Relaxed point defects in BaGa2Ag3 (P6/mmm)

Each is one defect in a periodic cell, named by the atoms that it adds and removes. Nearby atoms may have rearranged, and its site needn't be the most stable one. Unless it was free, the lattice is the bulk crystal's, which may come from another functional.

One Ba vacancy (Ag27Ba8Ga18), relaxed in r2SCAN:
53
Lattice="0 10.3405 0 8.9551 -5.1702 0 0 0 -12.8742" pbc="T T T"
Ag 4.478 -2.585 -10.868
Ag 4.478 2.585 -10.868
Ag 0 5.17 -10.868
Ag 7.431 -2.53 -10.68
Ag 3.049 0 -10.68
Ag 7.431 2.53 -10.68
Ag 1.524 2.64 -10.68
Ag 5.906 5.17 -10.68
Ag 1.524 7.7 -10.68
Ba 0 0 -8.798
Ga 5.942 -3.43 -8.572
Ga 3.013 -1.74 -8.572
Ba 5.97 0 -8.589
Ga 3.013 1.74 -8.572
Ga 5.942 3.43 -8.572
Ga 0 3.48 -8.572
Ba 2.985 5.17 -8.589
Ga 0 6.861 -8.572
Ag 4.478 -2.585 -6.437
Ag 7.483 -2.62 -6.437
Ag 2.945 0 -6.437
Ag 1.472 2.55 -6.437
Ag 4.478 2.585 -6.437
Ag 7.483 2.62 -6.437
Ag 0 5.17 -6.437
Ag 6.01 5.17 -6.437
Ag 1.472 7.79 -6.437
Ga 5.942 -3.43 -4.302
Ga 3.013 -1.74 -4.302
Ba 5.97 0 -4.285
Ga 3.013 1.74 -4.302
Ga 5.942 3.43 -4.302
Ga 0 3.48 -4.302
Ba 2.985 5.17 -4.285
Ga 0 6.861 -4.302
Ba 0 0 -4.076
Ag 7.431 -2.53 -2.194
Ag 3.049 0 -2.194
Ag 7.431 2.53 -2.194
Ag 1.524 2.64 -2.194
Ag 5.906 5.17 -2.194
Ag 1.524 7.7 -2.194
Ag 4.478 -2.585 -2.006
Ag 4.478 2.585 -2.006
Ag 0 5.17 -2.006
Ga 6.266 -3.617 0
Ga 2.689 -1.553 0
Ba 5.97 0 0
Ga 2.689 1.553 0
Ga 0 3.105 0
Ga 6.266 3.617 0
Ba 2.985 5.17 0
Ga 0 7.235 0
